Relaxed structures from a DFT study of the reaction Sb (adatom) + As (top layer) → Sb (top layer) + As (adatom) (incorporation of an adatom) on clean Si(001)-2×1, with its top layer of As

They can include metastable forms and reference structures, such as a clean host or a free molecule. Learned potentials proposed many of the starting structures, and made any amorphous part.

A slab (As16H32SbSi96, net moment 1 μB), relaxed in r2SCAN+rVV10 with the first 64 atoms held:
145
Lattice="15.3748 0 0 0 15.3748 0 0 0 25" pbc="T T F"
H 1.922 0.789 6
H 5.766 0.789 6
H 9.609 0.789 6
H 13.453 0.789 6
H 1.922 3.055 6
H 5.766 3.055 6
H 9.609 3.055 6
H 13.453 3.055 6
H 1.922 4.633 6
H 5.766 4.633 6
H 9.609 4.633 6
H 13.453 4.633 6
H 1.922 6.899 6
H 5.766 6.899 6
H 9.609 6.899 6
H 13.453 6.899 6
H 1.922 8.476 6
H 5.766 8.476 6
H 9.609 8.476 6
H 13.453 8.476 6
H 1.922 10.742 6
H 5.766 10.742 6
H 9.609 10.742 6
H 13.453 10.742 6
H 1.922 12.32 6
H 5.766 12.32 6
H 9.609 12.32 6
H 13.453 12.32 6
H 1.922 14.586 6
H 5.766 14.586 6
H 9.609 14.586 6
H 13.453 14.586 6
Si 1.922 1.922 6.968
Si 5.766 1.922 6.968
Si 9.609 1.922 6.968
Si 13.453 1.922 6.968
Si 1.922 5.766 6.968
Si 5.766 5.766 6.968
Si 9.609 5.766 6.968
Si 13.453 5.766 6.968
Si 1.922 9.609 6.968
Si 5.766 9.609 6.968
Si 9.609 9.609 6.968
Si 13.453 9.609 6.968
Si 1.922 13.453 6.968
Si 5.766 13.453 6.968
Si 9.609 13.453 6.968
Si 13.453 13.453 6.968
Si 0 1.922 8.327
Si 3.844 1.922 8.327
Si 7.687 1.922 8.327
Si 11.531 1.922 8.327
Si 0 5.766 8.327
Si 3.844 5.766 8.327
Si 7.687 5.766 8.327
Si 11.531 5.766 8.327
Si 0 9.609 8.327
Si 3.844 9.609 8.327
Si 7.687 9.609 8.327
Si 11.531 9.609 8.327
Si 0 13.453 8.327
Si 3.844 13.453 8.327
Si 7.687 13.453 8.327
Si 11.531 13.453 8.327
Si 3.887 0 9.683
Si 7.645 0 9.684
Si 11.578 0 9.681
Si 15.332 0 9.683
Si 3.878 3.838 9.672
Si 7.658 3.848 9.693
Si 11.562 3.848 9.692
Si 15.339 3.839 9.674
Si 3.887 7.687 9.686
Si 7.642 7.687 9.689
Si 11.567 7.687 9.693
Si 15.332 7.687 9.682
Si 3.878 11.537 9.671
Si 7.659 11.527 9.693
Si 11.562 11.527 9.693
Si 15.34 11.536 9.673
Si 1.922 0 10.933
Si 9.614 0 10.929
Si 1.922 3.843 10.932
Si 1.921 7.688 10.934
Si 1.922 11.533 10.932
Si 9.611 3.883 10.983
Si 9.6 7.688 10.957
Si 9.612 11.491 10.985
Si 5.765 0 11.15
Si 5.753 3.824 11.12
Si 13.464 3.828 11.125
Si 13.455 7.688 11.148
Si 13.465 11.548 11.124
Si 5.753 11.551 11.12
Si 13.454 0.001 11.151
Si 5.764 7.687 11.156
Si 1.924 1.922 12.229
Si 9.617 1.924 12.23
Si 1.92 5.765 12.23
Si 1.921 9.611 12.229
Si 9.617 13.45 12.23
Si 1.924 13.454 12.229
Si 9.601 5.812 12.32
Si 9.601 9.561 12.324
Si 5.739 5.725 12.53
Si 13.475 5.735 12.53
Si 13.479 9.641 12.528
Si 5.737 9.651 12.528
Si 5.765 1.921 12.563
Si 13.458 1.922 12.564
Si 5.765 13.454 12.563
Si 13.458 13.453 12.564
Si 0.173 1.922 13.744
Si 3.675 1.923 13.744
Si 7.862 1.904 13.739
Si 11.368 1.922 13.745
Si 0.168 5.763 13.74
Si 3.672 5.759 13.739
Si 0.17 9.613 13.74
Si 3.672 9.615 13.739
Si 0.173 13.454 13.743
Si 3.675 13.451 13.744
Si 7.862 13.47 13.739
Si 11.368 13.452 13.746
Si 7.773 5.687 13.763
Si 11.435 5.754 13.756
Si 11.44 9.621 13.756
Si 7.77 9.688 13.763
As 0.646 0.001 15.17
As 3.2 0 15.172
As 8.335 0 15.17
As 10.889 0 15.174
As 0.643 3.844 15.172
As 3.198 3.844 15.17
As 8.334 3.798 15.179
As 10.892 3.839 15.179
As 0.638 7.688 15.163
As 3.208 7.688 15.163
As 11.758 7.686 15.184
As 0.644 11.532 15.172
As 3.198 11.531 15.17
As 10.892 11.534 15.18
As 8.334 11.576 15.18
Sb 7.48 7.686 15.424
As 9.821 7.791 16.654

A slab (As16H32SbSi96, net moment 1 μB), relaxed in r2SCAN+rVV10 with the first 64 atoms held:
145
Lattice="15.3748 0 0 0 15.3748 0 0 0 25" pbc="T T F"
H 1.922 0.789 6
H 5.766 0.789 6
H 9.609 0.789 6
H 13.453 0.789 6
H 1.922 3.055 6
H 5.766 3.055 6
H 9.609 3.055 6
H 13.453 3.055 6
H 1.922 4.633 6
H 5.766 4.633 6
H 9.609 4.633 6
H 13.453 4.633 6
H 1.922 6.899 6
H 5.766 6.899 6
H 9.609 6.899 6
H 13.453 6.899 6
H 1.922 8.476 6
H 5.766 8.476 6
H 9.609 8.476 6
H 13.453 8.476 6
H 1.922 10.742 6
H 5.766 10.742 6
H 9.609 10.742 6
H 13.453 10.742 6
H 1.922 12.32 6
H 5.766 12.32 6
H 9.609 12.32 6
H 13.453 12.32 6
H 1.922 14.586 6
H 5.766 14.586 6
H 9.609 14.586 6
H 13.453 14.586 6
Si 1.922 1.922 6.968
Si 5.766 1.922 6.968
Si 9.609 1.922 6.968
Si 13.453 1.922 6.968
Si 1.922 5.766 6.968
Si 5.766 5.766 6.968
Si 9.609 5.766 6.968
Si 13.453 5.766 6.968
Si 1.922 9.609 6.968
Si 5.766 9.609 6.968
Si 9.609 9.609 6.968
Si 13.453 9.609 6.968
Si 1.922 13.453 6.968
Si 5.766 13.453 6.968
Si 9.609 13.453 6.968
Si 13.453 13.453 6.968
Si 0 1.922 8.327
Si 3.844 1.922 8.327
Si 7.687 1.922 8.327
Si 11.531 1.922 8.327
Si 0 5.766 8.327
Si 3.844 5.766 8.327
Si 7.687 5.766 8.327
Si 11.531 5.766 8.327
Si 0 9.609 8.327
Si 3.844 9.609 8.327
Si 7.687 9.609 8.327
Si 11.531 9.609 8.327
Si 0 13.453 8.327
Si 3.844 13.453 8.327
Si 7.687 13.453 8.327
Si 11.531 13.453 8.327
Si 3.853 0.005 9.671
Si 7.676 0.004 9.672
Si 3.885 3.842 9.681
Si 7.647 3.844 9.685
Si 11.575 3.844 9.686
Si 15.331 3.843 9.684
Si 3.861 7.684 9.679
Si 7.677 7.683 9.678
Si 11.541 7.692 9.701
Si 15.359 7.692 9.694
Si 3.88 11.532 9.674
Si 7.651 11.53 9.679
Si 11.568 11.531 9.687
Si 15.339 11.532 9.685
Si 11.549 15.369 9.692
Si 15.358 15.37 9.693
Si 1.922 3.845 10.934
Si 9.611 3.851 10.942
Si 1.928 11.533 10.947
Si 5.762 0.072 11.046
Si 1.933 7.742 11.004
Si 9.592 7.74 11.022
Si 9.605 11.524 10.953
Si 1.931 15.324 11.003
Si 9.602 15.318 11.001
Si 13.453 0.03 11.107
Si 5.762 3.839 11.143
Si 5.772 7.619 11.065
Si 13.453 7.654 11.108
Si 5.762 11.536 11.113
Si 13.456 11.533 11.135
Si 13.456 3.84 11.155
Si 1.926 1.917 12.234
Si 9.611 1.912 12.229
Si 1.925 5.773 12.235
Si 9.603 5.772 12.261
Si 1.953 9.688 12.346
Si 1.948 13.38 12.344
Si 9.577 13.373 12.346
Si 5.763 9.524 12.404
Si 9.577 9.687 12.37
Si 5.759 13.558 12.395
Si 13.459 9.562 12.485
Si 13.451 13.504 12.491
Si 5.765 1.92 12.55
Si 13.455 1.917 12.568
Si 5.761 5.749 12.552
Si 13.458 5.76 12.566
Si 0.175 1.917 13.749
Si 3.681 1.919 13.742
Si 7.854 1.891 13.735
Si 11.359 1.911 13.748
Si 3.68 5.769 13.742
Si 0.091 9.6 13.749
Si 3.841 9.621 13.743
Si 0.087 13.465 13.75
Si 3.836 13.459 13.739
Si 7.681 13.469 13.736
Si 7.83 5.693 13.758
Si 0.176 5.77 13.75
Si 11.372 5.765 13.758
Si 11.461 9.596 13.754
Si 7.668 9.692 13.76
Si 11.44 13.458 13.751
As 4.441 11.548 15.144
As 0.654 3.844 15.176
As 3.209 3.845 15.171
As 8.323 3.787 15.177
As 10.883 3.831 15.178
As 0.666 7.699 15.17
As 3.237 7.707 15.161
As 11.05 7.691 15.209
As 0.214 11.533 15.202
As 11.332 11.526 15.206
As 7.05 11.587 15.154
As 0.661 15.367 15.171
As 3.23 15.363 15.163
As 8.298 15.353 15.16
As 10.869 15.36 15.172
Sb 8.305 7.708 15.39
As 13.462 11.524 16.434

A slab (As16H32SbSi96, net moment 1 μB), relaxed in r2SCAN+rVV10 with the first 64 atoms held:
145
Lattice="15.3748 0 0 0 15.3748 0 0 0 25" pbc="T T F"
H 1.922 0.789 6
H 5.766 0.789 6
H 9.609 0.789 6
H 13.453 0.789 6
H 1.922 3.055 6
H 5.766 3.055 6
H 9.609 3.055 6
H 13.453 3.055 6
H 1.922 4.633 6
H 5.766 4.633 6
H 9.609 4.633 6
H 13.453 4.633 6
H 1.922 6.899 6
H 5.766 6.899 6
H 9.609 6.899 6
H 13.453 6.899 6
H 1.922 8.476 6
H 5.766 8.476 6
H 9.609 8.476 6
H 13.453 8.476 6
H 1.922 10.742 6
H 5.766 10.742 6
H 9.609 10.742 6
H 13.453 10.742 6
H 1.922 12.32 6
H 5.766 12.32 6
H 9.609 12.32 6
H 13.453 12.32 6
H 1.922 14.586 6
H 5.766 14.586 6
H 9.609 14.586 6
H 13.453 14.586 6
Si 1.922 1.922 6.968
Si 5.766 1.922 6.968
Si 9.609 1.922 6.968
Si 13.453 1.922 6.968
Si 1.922 5.766 6.968
Si 5.766 5.766 6.968
Si 9.609 5.766 6.968
Si 13.453 5.766 6.968
Si 1.922 9.609 6.968
Si 5.766 9.609 6.968
Si 9.609 9.609 6.968
Si 13.453 9.609 6.968
Si 1.922 13.453 6.968
Si 5.766 13.453 6.968
Si 9.609 13.453 6.968
Si 13.453 13.453 6.968
Si 0 1.922 8.327
Si 3.844 1.922 8.327
Si 7.687 1.922 8.327
Si 11.531 1.922 8.327
Si 0 5.766 8.327
Si 3.844 5.766 8.327
Si 7.687 5.766 8.327
Si 11.531 5.766 8.327
Si 0 9.609 8.327
Si 3.844 9.609 8.327
Si 7.687 9.609 8.327
Si 11.531 9.609 8.327
Si 0 13.453 8.327
Si 3.844 13.453 8.327
Si 7.687 13.453 8.327
Si 11.531 13.453 8.327
Si 11.545 0.003 9.672
Si 15.364 0.004 9.674
Si 3.886 3.842 9.683
Si 7.645 3.844 9.688
Si 11.573 3.844 9.684
Si 15.333 3.843 9.682
Si 3.864 7.692 9.699
Si 7.672 7.692 9.698
Si 11.538 7.683 9.68
Si 15.361 7.682 9.672
Si 3.878 11.532 9.685
Si 7.653 11.53 9.69
Si 11.568 11.531 9.678
Si 15.337 11.532 9.676
Si 3.857 15.371 9.691
Si 7.672 15.371 9.692
Si 1.921 3.843 10.934
Si 9.612 3.851 10.941
Si 1.915 11.532 10.948
Si 1.911 7.738 11.001
Si 9.614 7.737 11.02
Si 9.618 11.523 10.956
Si 1.912 15.321 11.006
Si 9.623 15.318 11.001
Si 5.762 0.038 11.099
Si 13.454 0.068 11.052
Si 13.455 3.84 11.145
Si 13.453 7.615 11.053
Si 5.771 7.661 11.12
Si 5.761 11.535 11.134
Si 13.455 11.533 11.115
Si 5.762 3.842 11.153
Si 1.919 1.916 12.234
Si 9.619 1.913 12.227
Si 1.917 5.771 12.234
Si 9.608 5.771 12.261
Si 1.883 9.683 12.341
Si 9.638 13.375 12.349
Si 13.459 9.514 12.396
Si 9.646 9.682 12.367
Si 1.894 13.376 12.35
Si 13.453 13.551 12.402
Si 13.456 5.754 12.548
Si 5.762 9.574 12.499
Si 5.761 13.515 12.478
Si 5.765 1.919 12.567
Si 13.455 1.922 12.551
Si 5.759 5.757 12.569
Si 0.164 1.917 13.742
Si 3.669 1.92 13.749
Si 7.867 1.899 13.739
Si 11.371 1.912 13.74
Si 0.162 5.769 13.742
Si 11.383 5.767 13.75
Si 0.001 9.612 13.743
Si 11.551 9.608 13.75
Si 11.53 13.448 13.743
Si 0.002 13.451 13.743
Si 3.76 13.473 13.75
Si 7.765 13.496 13.741
Si 7.841 5.698 13.766
Si 3.665 5.77 13.75
Si 3.742 9.601 13.75
Si 7.767 9.676 13.767
As 12.154 11.531 15.145
As 14.766 11.532 15.144
As 0.633 3.843 15.172
As 3.188 3.845 15.176
As 8.341 3.792 15.179
As 10.902 3.832 15.174
As 0.606 7.702 15.162
As 3.178 7.698 15.172
As 11.102 7.695 15.198
As 3.638 11.543 15.201
As 7.889 11.6 15.207
As 0.611 15.36 15.163
As 3.182 15.371 15.172
As 8.35 15.371 15.167
As 10.922 15.357 15.163
Sb 8.357 7.7 15.403
As 5.766 11.035 16.292

A slab (As16H32SbSi96, net moment 1 μB), relaxed in r2SCAN+rVV10 with the first 64 atoms held:
145
Lattice="15.3748 0 0 0 15.3748 0 0 0 25" pbc="T T F"
H 1.922 0.789 6
H 5.766 0.789 6
H 9.609 0.789 6
H 13.453 0.789 6
H 1.922 3.055 6
H 5.766 3.055 6
H 9.609 3.055 6
H 13.453 3.055 6
H 1.922 4.633 6
H 5.766 4.633 6
H 9.609 4.633 6
H 13.453 4.633 6
H 1.922 6.899 6
H 5.766 6.899 6
H 9.609 6.899 6
H 13.453 6.899 6
H 1.922 8.476 6
H 5.766 8.476 6
H 9.609 8.476 6
H 13.453 8.476 6
H 1.922 10.742 6
H 5.766 10.742 6
H 9.609 10.742 6
H 13.453 10.742 6
H 1.922 12.32 6
H 5.766 12.32 6
H 9.609 12.32 6
H 13.453 12.32 6
H 1.922 14.586 6
H 5.766 14.586 6
H 9.609 14.586 6
H 13.453 14.586 6
Si 1.922 1.922 6.968
Si 5.766 1.922 6.968
Si 9.609 1.922 6.968
Si 13.453 1.922 6.968
Si 1.922 5.766 6.968
Si 5.766 5.766 6.968
Si 9.609 5.766 6.968
Si 13.453 5.766 6.968
Si 1.922 9.609 6.968
Si 5.766 9.609 6.968
Si 9.609 9.609 6.968
Si 13.453 9.609 6.968
Si 1.922 13.453 6.968
Si 5.766 13.453 6.968
Si 9.609 13.453 6.968
Si 13.453 13.453 6.968
Si 0 1.922 8.327
Si 3.844 1.922 8.327
Si 7.687 1.922 8.327
Si 11.531 1.922 8.327
Si 0 5.766 8.327
Si 3.844 5.766 8.327
Si 7.687 5.766 8.327
Si 11.531 5.766 8.327
Si 0 9.609 8.327
Si 3.844 9.609 8.327
Si 7.687 9.609 8.327
Si 11.531 9.609 8.327
Si 0 13.453 8.327
Si 3.844 13.453 8.327
Si 7.687 13.453 8.327
Si 11.531 13.453 8.327
Si 3.857 0.003 9.691
Si 7.672 0.004 9.693
Si 3.878 3.842 9.685
Si 7.653 3.845 9.69
Si 11.569 3.843 9.678
Si 15.337 3.842 9.675
Si 3.865 7.682 9.699
Si 7.672 7.682 9.698
Si 11.538 7.692 9.68
Si 15.361 7.692 9.672
Si 3.886 11.532 9.683
Si 7.646 11.53 9.688
Si 11.574 11.531 9.684
Si 15.333 11.532 9.682
Si 11.545 15.372 9.672
Si 15.364 15.371 9.674
Si 1.915 3.843 10.948
Si 1.921 11.532 10.934
Si 9.612 11.524 10.941
Si 1.912 0.054 11.006
Si 9.622 0.057 11.001
Si 9.618 3.852 10.956
Si 1.911 7.637 11.001
Si 9.614 7.638 11.02
Si 5.761 3.84 11.134
Si 13.455 3.842 11.114
Si 5.771 7.713 11.12
Si 13.452 7.759 11.053
Si 13.456 11.535 11.145
Si 5.762 15.337 11.099
Si 13.454 15.306 11.052
Si 5.762 11.533 11.153
Si 1.917 9.604 12.235
Si 1.919 13.459 12.234
Si 9.619 13.462 12.228
Si 1.893 1.999 12.35
Si 9.637 2.001 12.349
Si 1.883 5.692 12.34
Si 9.608 9.604 12.261
Si 13.453 1.824 12.402
Si 9.647 5.693 12.367
Si 13.459 5.86 12.396
Si 5.761 1.86 12.478
Si 5.762 5.8 12.5
Si 13.456 9.62 12.548
Si 5.759 9.618 12.57
Si 5.765 13.455 12.567
Si 13.455 13.453 12.551
Si 0.002 1.924 13.743
Si 3.76 1.901 13.748
Si 7.764 1.879 13.741
Si 11.53 1.927 13.744
Si 0 5.763 13.743
Si 11.551 5.766 13.75
Si 0.161 9.606 13.741
Si 0.163 13.458 13.742
Si 3.669 13.454 13.749
Si 7.867 13.476 13.74
Si 11.372 13.462 13.74
Si 7.768 5.698 13.767
Si 3.741 5.773 13.75
Si 3.665 9.604 13.751
Si 11.384 9.608 13.75
Si 7.841 9.677 13.766
As 12.155 3.843 15.145
As 14.766 3.843 15.144
As 0.611 0.015 15.163
As 3.183 0.004 15.172
As 8.35 0.004 15.167
As 10.923 0.018 15.163
As 3.635 3.831 15.198
As 7.885 3.776 15.207
As 0.606 7.672 15.162
As 3.179 7.676 15.173
As 11.103 7.68 15.199
As 0.632 11.531 15.172
As 3.188 11.53 15.176
As 10.902 11.542 15.174
As 8.341 11.583 15.179
Sb 8.359 7.674 15.402
As 5.762 4.364 16.276

A slab (As16H32SbSi96, net moment 1 μB), relaxed in r2SCAN+rVV10 with the first 64 atoms held:
145
Lattice="15.3748 0 0 0 15.3748 0 0 0 25" pbc="T T F"
H 1.922 0.789 6
H 5.766 0.789 6
H 9.609 0.789 6
H 13.453 0.789 6
H 1.922 3.055 6
H 5.766 3.055 6
H 9.609 3.055 6
H 13.453 3.055 6
H 1.922 4.633 6
H 5.766 4.633 6
H 9.609 4.633 6
H 13.453 4.633 6
H 1.922 6.899 6
H 5.766 6.899 6
H 9.609 6.899 6
H 13.453 6.899 6
H 1.922 8.476 6
H 5.766 8.476 6
H 9.609 8.476 6
H 13.453 8.476 6
H 1.922 10.742 6
H 5.766 10.742 6
H 9.609 10.742 6
H 13.453 10.742 6
H 1.922 12.32 6
H 5.766 12.32 6
H 9.609 12.32 6
H 13.453 12.32 6
H 1.922 14.586 6
H 5.766 14.586 6
H 9.609 14.586 6
H 13.453 14.586 6
Si 1.922 1.922 6.968
Si 5.766 1.922 6.968
Si 9.609 1.922 6.968
Si 13.453 1.922 6.968
Si 1.922 5.766 6.968
Si 5.766 5.766 6.968
Si 9.609 5.766 6.968
Si 13.453 5.766 6.968
Si 1.922 9.609 6.968
Si 5.766 9.609 6.968
Si 9.609 9.609 6.968
Si 13.453 9.609 6.968
Si 1.922 13.453 6.968
Si 5.766 13.453 6.968
Si 9.609 13.453 6.968
Si 13.453 13.453 6.968
Si 0 1.922 8.327
Si 3.844 1.922 8.327
Si 7.687 1.922 8.327
Si 11.531 1.922 8.327
Si 0 5.766 8.327
Si 3.844 5.766 8.327
Si 7.687 5.766 8.327
Si 11.531 5.766 8.327
Si 0 9.609 8.327
Si 3.844 9.609 8.327
Si 7.687 9.609 8.327
Si 11.531 9.609 8.327
Si 0 13.453 8.327
Si 3.844 13.453 8.327
Si 7.687 13.453 8.327
Si 11.531 13.453 8.327
Si 3.887 0 9.683
Si 7.645 0 9.683
Si 11.58 0 9.682
Si 15.333 0 9.684
Si 3.856 3.839 9.674
Si 7.673 3.84 9.675
Si 11.55 3.847 9.69
Si 15.357 3.847 9.692
Si 3.886 7.687 9.685
Si 7.646 7.687 9.682
Si 11.561 7.687 9.693
Si 15.336 7.687 9.687
Si 3.856 11.535 9.674
Si 7.673 11.535 9.674
Si 11.55 11.528 9.691
Si 15.358 11.527 9.692
Si 1.924 0 10.934
Si 9.614 0 10.926
Si 1.926 7.687 10.949
Si 1.93 3.894 11.001
Si 9.602 3.892 10.997
Si 9.595 7.687 10.96
Si 1.93 11.481 11.001
Si 9.602 11.482 10.997
Si 5.765 0 11.149
Si 5.763 3.779 11.058
Si 13.453 3.811 11.107
Si 5.771 7.688 11.137
Si 13.45 7.687 11.141
Si 5.763 11.596 11.058
Si 13.453 11.563 11.107
Si 13.457 0 11.156
Si 1.927 1.927 12.234
Si 9.614 1.924 12.227
Si 1.928 13.447 12.234
Si 9.614 13.451 12.227
Si 1.944 5.837 12.342
Si 9.578 5.828 12.347
Si 1.945 9.538 12.342
Si 9.577 9.547 12.346
Si 5.763 5.663 12.426
Si 5.763 9.712 12.426
Si 13.45 5.712 12.491
Si 13.45 9.662 12.492
Si 5.767 1.919 12.553
Si 13.458 1.922 12.567
Si 5.767 13.456 12.553
Si 13.458 13.452 12.567
Si 0.177 1.925 13.749
Si 3.682 1.926 13.744
Si 7.859 1.906 13.734
Si 11.363 1.921 13.744
Si 11.44 5.748 13.75
Si 3.822 5.769 13.748
Si 3.822 9.606 13.748
Si 11.438 9.626 13.75
Si 0.177 13.449 13.749
Si 3.682 13.448 13.744
Si 7.859 13.469 13.734
Si 11.363 13.453 13.744
Si 7.707 5.69 13.756
Si 0.084 5.753 13.75
Si 0.085 9.622 13.75
Si 7.706 9.685 13.756
As 0.654 0 15.176
As 3.21 0 15.172
As 8.327 0 15.167
As 10.885 0 15.173
As 8.314 3.805 15.171
As 10.884 3.839 15.172
As 0.655 3.851 15.173
As 3.225 3.857 15.165
As 0.194 7.687 15.203
As 4.282 7.687 15.182
As 11.313 7.686 15.196
As 0.656 11.524 15.173
As 3.225 11.518 15.165
As 10.884 11.535 15.173
As 8.314 11.57 15.171
Sb 7.071 7.688 15.366
As 13.439 7.719 16.432

A slab (As16H32SbSi96, net moment 1 μB), relaxed in r2SCAN+rVV10 with the first 64 atoms held:
145
Lattice="15.3748 0 0 0 15.3748 0 0 0 25" pbc="T T F"
H 1.922 0.789 6
H 5.766 0.789 6
H 9.609 0.789 6
H 13.453 0.789 6
H 1.922 3.055 6
H 5.766 3.055 6
H 9.609 3.055 6
H 13.453 3.055 6
H 1.922 4.633 6
H 5.766 4.633 6
H 9.609 4.633 6
H 13.453 4.633 6
H 1.922 6.899 6
H 5.766 6.899 6
H 9.609 6.899 6
H 13.453 6.899 6
H 1.922 8.476 6
H 5.766 8.476 6
H 9.609 8.476 6
H 13.453 8.476 6
H 1.922 10.742 6
H 5.766 10.742 6
H 9.609 10.742 6
H 13.453 10.742 6
H 1.922 12.32 6
H 5.766 12.32 6
H 9.609 12.32 6
H 13.453 12.32 6
H 1.922 14.586 6
H 5.766 14.586 6
H 9.609 14.586 6
H 13.453 14.586 6
Si 1.922 1.922 6.968
Si 5.766 1.922 6.968
Si 9.609 1.922 6.968
Si 13.453 1.922 6.968
Si 1.922 5.766 6.968
Si 5.766 5.766 6.968
Si 9.609 5.766 6.968
Si 13.453 5.766 6.968
Si 1.922 9.609 6.968
Si 5.766 9.609 6.968
Si 9.609 9.609 6.968
Si 13.453 9.609 6.968
Si 1.922 13.453 6.968
Si 5.766 13.453 6.968
Si 9.609 13.453 6.968
Si 13.453 13.453 6.968
Si 0 1.922 8.327
Si 3.844 1.922 8.327
Si 7.687 1.922 8.327
Si 11.531 1.922 8.327
Si 0 5.766 8.327
Si 3.844 5.766 8.327
Si 7.687 5.766 8.327
Si 11.531 5.766 8.327
Si 0 9.609 8.327
Si 3.844 9.609 8.327
Si 7.687 9.609 8.327
Si 11.531 9.609 8.327
Si 0 13.453 8.327
Si 3.844 13.453 8.327
Si 7.687 13.453 8.327
Si 11.531 13.453 8.327
Si 3.887 0.001 9.677
Si 7.648 0 9.676
Si 11.575 0.001 9.678
Si 15.321 0.002 9.673
Si 3.886 3.842 9.679
Si 7.683 3.832 9.659
Si 11.586 3.843 9.68
Si 15.356 3.851 9.694
Si 3.891 7.689 9.695
Si 7.633 7.69 9.697
Si 11.564 7.688 9.692
Si 15.34 7.688 9.699
Si 3.873 11.53 9.688
Si 7.629 11.527 9.692
Si 11.555 11.534 9.677
Si 15.33 11.531 9.685
Si 1.911 0.016 10.907
Si 9.629 3.847 10.938
Si 9.595 11.518 10.941
Si 9.613 15.371 10.924
Si 1.943 3.89 10.971
Si 1.935 7.705 10.964
Si 9.596 7.686 10.952
Si 1.914 11.526 10.954
Si 13.449 0.008 11.146
Si 5.805 3.78 11.077
Si 13.465 3.846 11.141
Si 13.434 11.554 11.127
Si 5.77 15.362 11.135
Si 5.756 7.671 11.185
Si 13.449 7.697 11.155
Si 5.74 11.512 11.163
Si 1.918 1.932 12.213
Si 9.62 1.915 12.22
Si 1.907 13.479 12.209
Si 9.605 13.451 12.222
Si 1.972 5.815 12.311
Si 9.626 5.762 12.252
Si 1.883 9.614 12.288
Si 9.568 9.605 12.26
Si 5.776 1.901 12.549
Si 5.825 5.655 12.477
Si 13.398 9.65 12.537
Si 13.454 1.928 12.561
Si 13.466 5.759 12.558
Si 5.702 9.606 12.624
Si 5.763 13.455 12.553
Si 13.441 13.465 12.559
Si 0.172 1.934 13.733
Si 3.673 1.893 13.717
Si 7.867 1.893 13.73
Si 11.366 1.917 13.74
Si 3.825 5.576 13.725
Si 7.851 5.665 13.738
Si 0.073 9.661 13.741
Si 0.159 13.485 13.731
Si 3.666 13.538 13.707
Si 7.854 13.472 13.734
Si 11.352 13.453 13.74
Si 0.167 5.774 13.762
Si 11.389 5.766 13.755
Si 11.34 9.61 13.75
Si 7.803 9.676 13.771
Si 3.593 9.739 13.868
As 0.642 0.023 15.167
As 3.202 0.025 15.16
As 0.651 3.838 15.175
As 3.209 3.754 15.17
As 8.339 3.78 15.17
As 10.901 3.83 15.172
As 4.509 7.226 15.242
As 0.26 7.738 15.198
As 11.056 7.687 15.203
As 10.875 11.539 15.175
As 0.61 11.588 15.174
As 8.314 11.583 15.178
As 3.179 11.707 15.175
As 8.33 15.371 15.165
As 10.889 15.372 15.17
Sb 8.307 7.663 15.389
As 2.555 8.508 15.77
